Relaxed structures from a DFT study of B on Al's site in InAl7N8 (Cm)

They can include metastable forms and reference structures, such as a clean host or a free molecule. Learned potentials proposed many of the starting structures, and made any amorphous part.

A periodic cell (Al27BIn4N32, charge +3, net moment 1 μB), relaxed in DD-RSH-CAM:
64
Lattice="-5.0701 6.3149 5.4776 5.0701 6.3149 -5.4776 -5.1002 6.3149 -5.4806" pbc="T T T"
Al -0.06 11.021 -8.222
N -0.674 12.721 -7.459
N -0.765 9.501 -7.413
Al -2.663 9.484 -7.296
Al -2.614 12.637 -7.32
Al -3.394 15.812 -7.266
N -3.014 6.326 -5.456
In 0.003 9.471 -5.475
N -3.009 12.641 -5.485
Al -0.052 6.301 -5.434
N 1.891 6.336 -5.431
Al -5.148 9.441 -5.35
N -3.213 9.475 -5.42
N 2.121 9.464 -5.433
N -3.246 15.795 -5.419
Al -5.196 15.78 -5.322
Al -2.571 7.911 -4.578
Al -2.537 11.073 -4.564
N -0.722 7.781 -4.477
Al 2.466 7.885 -4.476
N -0.676 11.201 -4.535
Al -2.575 14.223 -4.533
N -5.791 17.276 -4.453
N -5.762 10.918 -4.382
N -5.77 14.267 -4.444
N -5.802 7.899 -4.242
B -5.41 7.527 -2.89
Al -0.097 7.81 -2.763
Al -0.062 11.211 -2.799
Al -4.922 11.319 -2.836
N -3.219 4.736 -2.71
Al -0.057 4.708 -2.736
N 1.844 4.759 -2.704
N 1.801 7.881 -2.695
N -3.105 11.104 -2.703
Al -5.12 14.273 -2.705
N -3.209 14.258 -2.714
N -3.133 8.074 -2.594
N -4.43 8.455 -2.288
N -0.778 6.285 -1.982
N -0.733 12.701 -1.947
N -0.604 3.149 -1.754
Al -2.52 3.166 -1.803
Al -2.628 6.261 -1.778
N -0.426 9.517 -1.811
Al -2.359 9.62 -1.752
Al -7.617 12.645 -1.817
N -5.68 12.633 -1.801
Al -2.597 12.722 -1.792
In -4.979 9.433 -0.096
N -3.179 6.318 0.03
In -0.021 6.296 -0.039
Al -5.122 6.364 -0.01
N -2.895 9.504 0.026
In -0.013 12.611 -0.005
Al -7.64 11.048 0.943
N -5.746 11.085 0.932
Al -2.556 4.729 0.991
N -5.752 7.832 0.954
Al -2.536 7.891 0.977
Al -2.558 11.083 0.991
Al -5.099 7.924 2.745
N -3.222 4.786 2.772
N -3.191 7.889 2.768

A periodic cell (Al27BIn4N32, charge +2), relaxed in DD-RSH-CAM:
64
Lattice="-5.0701 6.3149 5.4776 5.0701 6.3149 -5.4776 -5.1002 6.3149 -5.4806" pbc="T T T"
Al -0.057 11.042 -8.217
N -0.625 12.792 -7.463
N -0.75 9.477 -7.428
Al -2.649 9.48 -7.297
Al -2.58 12.66 -7.323
Al -3.406 15.807 -7.263
In -0.002 9.454 -5.48
N -2.999 12.652 -5.495
In -5.104 18.926 -5.473
N -3.003 6.332 -5.446
N 1.892 6.329 -5.435
Al -5.154 9.43 -5.368
N -3.211 9.493 -5.435
N 2.113 9.46 -5.44
N -3.247 15.798 -5.415
Al -5.205 15.772 -5.311
Al -2.522 11.086 -4.568
N -0.66 11.2 -4.552
N -0.738 7.766 -4.482
Al -2.607 7.941 -4.542
Al 2.478 7.881 -4.488
Al -2.569 14.225 -4.526
N -5.763 10.896 -4.407
N -5.763 14.252 -4.439
N -5.789 17.274 -4.446
N -5.796 7.9 -4.27
B -5.402 7.687 -2.86
Al -0.101 7.8 -2.767
Al -4.881 10.955 -2.802
Al -0.077 11.205 -2.8
Al -0.06 4.719 -2.734
N -3.22 4.756 -2.703
N 1.858 4.771 -2.694
N 1.803 7.884 -2.705
N -3.032 11.109 -2.721
Al -5.113 14.195 -2.703
N -3.204 14.259 -2.711
N -3.225 8.133 -2.606
N -4.641 8.845 -2.304
N -0.804 6.298 -1.972
N -0.724 12.701 -1.939
Al -2.523 3.177 -1.807
N -0.603 3.151 -1.765
Al -2.686 6.337 -1.782
N -0.424 9.503 -1.808
Al -2.377 9.6 -1.756
N -5.642 12.498 -1.826
Al -7.583 12.61 -1.812
Al -2.6 12.708 -1.806
In -4.981 9.396 -0.128
N -3.179 6.325 0.045
In -0.019 6.271 -0.018
Al -5.115 6.38 -0.012
N -2.879 9.499 0.044
Al -5.129 12.584 0.029
N -5.736 11.06 0.943
Al -2.548 4.725 0.986
N -5.749 7.824 0.979
Al -2.529 7.892 0.987
Al -7.63 11.054 0.954
Al -2.558 11.079 0.992
N -3.23 4.774 2.77
Al -5.089 7.919 2.751
N -3.172 7.875 2.782

A periodic cell (Al27BIn4N32, charge +1, net moment 1 μB), relaxed in DD-RSH-CAM:
64
Lattice="-5.0701 6.3149 5.4776 5.0701 6.3149 -5.4776 -5.1002 6.3149 -5.4806" pbc="T T T"
Al -0.027 10.932 -8.234
N -0.744 9.431 -7.422
Al -2.636 9.475 -7.315
Al -2.596 12.61 -7.296
Al -2.588 15.755 -7.348
N -0.699 12.337 -7.129
N -2.993 6.325 -5.472
Al -5.107 9.532 -5.456
N -3.173 9.501 -5.463
In -0.003 9.474 -5.47
N 2.121 9.471 -5.453
N -3.025 12.637 -5.47
N -3.14 15.788 -5.492
Al -0.038 6.322 -5.431
In -5.09 6.362 -5.408
N 1.946 6.354 -5.425
Al -0.025 12.617 -5.347
Al -2.585 7.913 -4.561
N -0.709 7.793 -4.464
Al 2.569 7.922 -4.469
N -5.755 10.978 -4.481
Al -2.551 11.077 -4.522
Al -2.562 14.208 -4.528
N -5.756 14.334 -4.469
N -5.763 17.261 -4.476
N -0.672 11.149 -4.423
N -5.649 8.08 -4.282
B -4.941 8.391 -3.002
N -3.455 8.008 -2.776
Al -5.081 11.076 -2.756
N -3.202 4.719 -2.737
Al -0.066 4.759 -2.749
N 1.854 4.751 -2.719
Al -0.046 7.885 -2.735
N 1.883 7.864 -2.703
N -3.183 11.074 -2.71
Al -0.02 11.071 -2.683
Al -5.107 14.205 -2.726
N -3.191 14.237 -2.713
N -5.68 9.345 -2.109
N -0.808 6.342 -2
Al -2.716 6.342 -1.853
N -0.697 12.651 -1.903
Al -2.511 3.16 -1.818
N -0.596 3.164 -1.803
Al -2.541 9.517 -1.82
N -0.62 9.464 -1.821
Al -7.598 12.629 -1.824
N -5.672 12.609 -1.808
Al -2.591 12.66 -1.809
In -5.078 9.43 -0.07
N -3.17 6.335 0.021
In -0.036 6.347 -0.049
N -2.979 9.485 0.002
Al -0.026 9.476 0.02
Al -7.612 11.054 0.926
Al -2.531 4.748 0.951
N -5.752 7.79 1.018
Al -2.535 7.917 0.957
N -5.734 11.129 0.962
Al -2.549 11.057 0.958
N -3.154 4.737 2.768
Al -5.093 7.886 2.765
N -3.179 7.875 2.762

A periodic cell (Al27BIn4N32), relaxed in DD-RSH-CAM:
64
Lattice="-5.0701 6.3149 5.4776 5.0701 6.3149 -5.4776 -5.1002 6.3149 -5.4806" pbc="T T T"
Al -0.03 11.08 -8.218
N -0.724 9.504 -7.43
N -0.541 12.811 -7.399
Al -2.621 9.484 -7.297
Al -2.484 12.674 -7.328
Al -2.585 15.743 -7.332
N -2.993 6.311 -5.467
In 0.003 9.464 -5.47
N -2.966 12.637 -5.493
N -3.15 15.782 -5.474
In -5.101 6.345 -5.429
Al -0.042 6.314 -5.428
N 1.932 6.33 -5.433
Al -5.113 9.465 -5.378
N -3.169 9.481 -5.443
N 2.126 9.455 -5.45
N -0.716 7.785 -4.462
Al -2.609 7.892 -4.509
Al 2.571 7.897 -4.468
N -5.756 10.956 -4.47
Al -2.536 11.065 -4.533
N -0.652 11.183 -4.488
Al -2.544 14.207 -4.521
N -5.746 14.315 -4.473
N -5.756 17.253 -4.475
N -5.682 8.001 -4.255
B -5.097 7.944 -2.754
N -3.187 4.713 -2.717
Al -0.028 4.753 -2.721
N 1.905 4.771 -2.705
N -3.405 7.918 -2.723
Al -0.046 7.877 -2.73
N 1.857 7.876 -2.712
Al -5.09 10.983 -2.743
N -3.181 11.042 -2.721
Al -0.022 11.073 -2.721
Al -5.106 14.23 -2.724
N -3.187 14.227 -2.71
N -5.716 9.285 -2.065
N -0.767 6.323 -1.973
N -0.706 12.637 -1.925
N -0.574 3.146 -1.778
Al -2.499 3.155 -1.812
Al -2.679 6.335 -1.84
Al -2.561 9.46 -1.836
N -0.624 9.465 -1.832
Al -7.588 12.619 -1.817
N -5.664 12.595 -1.811
Al -2.605 12.634 -1.818
In -5.084 9.439 -0.058
N -3.157 6.321 0.027
In 0.011 6.316 -0.028
Al -5.104 6.359 0.006
N -2.977 9.471 0.007
Al -0.027 9.474 0.024
Al -7.615 11.048 0.947
Al -2.532 4.741 0.953
N -5.738 7.793 1.025
Al -2.529 7.9 0.956
Al -2.536 11.044 0.955
N -5.729 11.131 0.995
N -3.153 4.732 2.772
Al -5.081 7.876 2.765
N -3.158 7.877 2.773

A periodic cell (Al27BIn4N32, charge -2), relaxed in DD-RSH-CAM:
64
Lattice="-5.0701 6.3149 5.4776 5.0701 6.3149 -5.4776 -5.1002 6.3149 -5.4806" pbc="T T T"
Al -0.025 11.105 -8.229
N -0.633 12.79 -7.46
N -0.715 9.549 -7.438
Al -2.607 9.476 -7.297
Al -2.574 12.654 -7.332
Al -2.707 15.72 -7.329
In -5.075 6.331 -5.486
N -2.976 6.311 -5.475
N 1.966 6.302 -5.462
In 0.018 9.462 -5.483
N -2.926 12.652 -5.482
N -3.181 15.798 -5.452
N -3.142 9.466 -5.437
N 2.134 9.465 -5.443
In -5.041 12.593 -5.385
Al -5.1 9.436 -5.309
N -0.617 7.739 -4.536
Al -2.495 7.869 -4.495
Al 2.485 7.868 -4.497
Al -2.492 11.068 -4.541
N -0.61 11.22 -4.535
N -5.708 14.322 -4.463
Al -2.486 14.255 -4.546
N -5.726 17.271 -4.481
N -5.716 10.913 -4.362
N -5.758 7.913 -4.315
B -5.645 7.836 -2.797
N -3.1 11.054 -2.765
Al -0.002 11.104 -2.755
N -3.198 4.732 -2.671
N 1.91 4.744 -2.706
Al -0.128 7.842 -2.736
N 1.764 7.833 -2.736
N -2.937 7.917 -2.711
Al -5.084 14.281 -2.726
N -3.148 14.254 -2.718
Al -0.015 4.743 -2.649
Al -5.069 10.926 -2.53
N -5.991 9.058 -2.157
N -0.686 12.669 -1.978
N -5.686 12.737 -1.861
Al -2.478 3.172 -1.797
N -0.669 6.285 -1.844
Al -2.56 6.351 -1.822
Al -2.478 9.471 -1.829
N -0.533 9.515 -1.84
Al -7.564 12.65 -1.826
Al -2.585 12.63 -1.846
N -0.558 3.132 -1.718
In -5.023 9.655 -0.21
N -3.128 6.314 0.035
Al -5.082 6.431 -0.027
N -2.842 9.441 0.034
Al -0.039 9.478 0.023
Al -5.099 12.482 -0.023
Al -2.51 11.027 0.944
Al -2.494 4.731 0.986
N -5.674 7.907 0.953
Al -2.497 7.898 0.96
Al -7.615 11.058 0.985
N -5.798 11.174 1.175
Al -5.069 7.922 2.721
N -3.158 4.759 2.773
N -3.161 7.892 2.766

A periodic cell (Al27BIn4N32, charge +1, net moment 1 μB), relaxed in DD-RSH-CAM:
64
Lattice="-5.0701 6.3149 5.4776 5.0701 6.3149 -5.4776 -5.1002 6.3149 -5.4806" pbc="T T T"
Al -0.022 11.081 -8.209
N -0.72 9.507 -7.436
N -0.531 12.808 -7.389
Al -2.612 9.485 -7.307
Al -2.488 12.668 -7.321
Al -2.605 15.74 -7.337
N -3.005 6.328 -5.46
In -0.001 9.466 -5.476
N -2.967 12.638 -5.49
N -3.15 15.786 -5.478
In -5.086 18.921 -5.493
Al -0.048 6.312 -5.438
N 1.933 6.329 -5.437
N 2.13 9.444 -5.449
Al -5.071 9.505 -5.435
N -3.16 9.479 -5.447
N -0.71 7.784 -4.464
Al -2.597 7.901 -4.5
Al 2.5 7.885 -4.467
N -5.747 10.94 -4.482
Al -2.528 11.071 -4.533
N -0.647 11.184 -4.489
Al -2.541 14.208 -4.524
N -5.745 14.324 -4.476
N -5.761 17.276 -4.469
N -5.693 8.039 -4.173
Al -5.082 10.982 -2.754
N -3.187 4.706 -2.717
Al -0.027 4.76 -2.726
N 1.904 4.772 -2.708
B -5.05 7.89 -2.68
N -3.397 7.904 -2.708
Al -0.053 7.872 -2.725
N 1.849 7.869 -2.708
N -3.182 11.039 -2.724
Al -0.017 11.064 -2.73
Al -5.105 14.233 -2.728
N -3.189 14.227 -2.715
N -5.722 9.261 -2.1
N -0.768 6.32 -1.973
N -0.714 12.645 -1.941
Al -2.497 3.148 -1.816
N -0.57 3.146 -1.786
Al -2.67 6.319 -1.833
Al -2.558 9.465 -1.832
N -0.625 9.468 -1.832
Al -7.586 12.625 -1.829
N -5.665 12.59 -1.819
Al -2.617 12.636 -1.828
In -5.085 9.442 -0.061
N -3.151 6.314 0.031
In 0.013 6.322 -0.032
Al -5.093 6.356 0.015
N -2.98 9.472 0.006
Al -0.021 9.473 0.015
Al -2.53 4.733 0.952
N -5.733 7.797 1.016
Al -2.527 7.896 0.953
Al -7.615 11.043 0.953
Al -2.549 11.046 0.957
N -5.734 11.132 0.984
N -3.151 4.732 2.771
Al -5.074 7.884 2.753
N -3.157 7.879 2.767
